Computed properties of Sc2Ta3C4 (C2/m)

The starting structure is a guess, made by putting other elements into another crystal's structure, and relaxing or resizing it with learned potentials.

Method
We optimised the atoms and lattice with plane-wave r2SCAN in our DFT code, keeping the symmetry. We then ran the hybrid HSE12 (our DFT code) on the result. For comparison we relaxed it with PBEsol (our DFT code) and the machine-learned potential MACE-MPA-0.

Computing times, on virtual CPUs of a shared AMD EPYC server
Method | k-points | One run
r2SCAN (our DFT code) | 10×10×10 | 1.8 min on 2 CPUs
r2SCAN (VASP) | 10×10×10 | not given
PBEsol (our DFT code) | 10×10×10 | 1.8 min on 1 CPU
r2SCAN+SOC (our DFT code) | 10×10×10 | 3.6 min on 4 CPUs
HSE06 (our DFT code) | 10×10×10 | 2.1 min on 16 CPUs
HSE12 (our DFT code) | 10×10×10 | 2.9 min on 16 CPUs
MACE-MPA-0 | n/a | under 1 s on 1 CPU
One run is the wall time to compute the 9-atom cell from scratch, at fixed geometry with those k-points, plus any analysis of its bands, orbitals and charges, which differs between methods.

The formation energy's elemental references include diamond-cubic C. HSE12 tends to make a metal's bands too wide and its moments too large, so a GGA is often nearer to measurement. HSE12 is a refit of the screened hybrid HSE06, with more exact exchange. The density of states is a broadened average over interpolated bands, and can be 20% or more from the value at the Fermi level itself.

Structure
data_Sc2Ta3C4
_symmetry_space_group_name_H-M 'C2/m'
_symmetry_Int_Tables_number 12
_cell_length_a 10.527
_cell_length_b 3.164
_cell_length_c 7.884
_cell_angle_alpha 90
_cell_angle_beta 118.81
_cell_angle_gamma 90
loop_
_atom_site_label
_atom_site_fract_x
_atom_site_fract_y
_atom_site_fract_z
C1 0.2025 0 0.2926
C2 0.3959 0 0.0951
Sc1 0.6038 0 0.3939
Ta1 0 0 0
Ta2 0.7896 0 0.1841

Properties
Property | r2SCAN | PBEsol | MACE-MPA-0 | HSE12
Formation energy (eV/atom) | −0.855 | −0.766 | −0.706 | n/a
Volume per atom (Å³) | 12.79 | 12.53 | 12.76 | n/a
Bulk modulus (GPa) | n/a | 217 | 202 | n/a
Density of states at E_F (states/eV per atom) | 0.29 | 0.31 | n/a | 0.22
Shear modulus (GPa) | n/a | 149 | 130 | n/a
Debye temperature from elasticity (K) | n/a | 547 | 513 | n/a
Highest phonon at Γ (cm⁻¹) | n/a | 708 | 648 | n/a

It has no band gap in r2SCAN, and the states at the Fermi level are mainly Ta d and Sc d. It has none in HSE06 or HSE12 either.

Stability
At 0 K, PBEsol finds no imaginary vibration at the zone centre.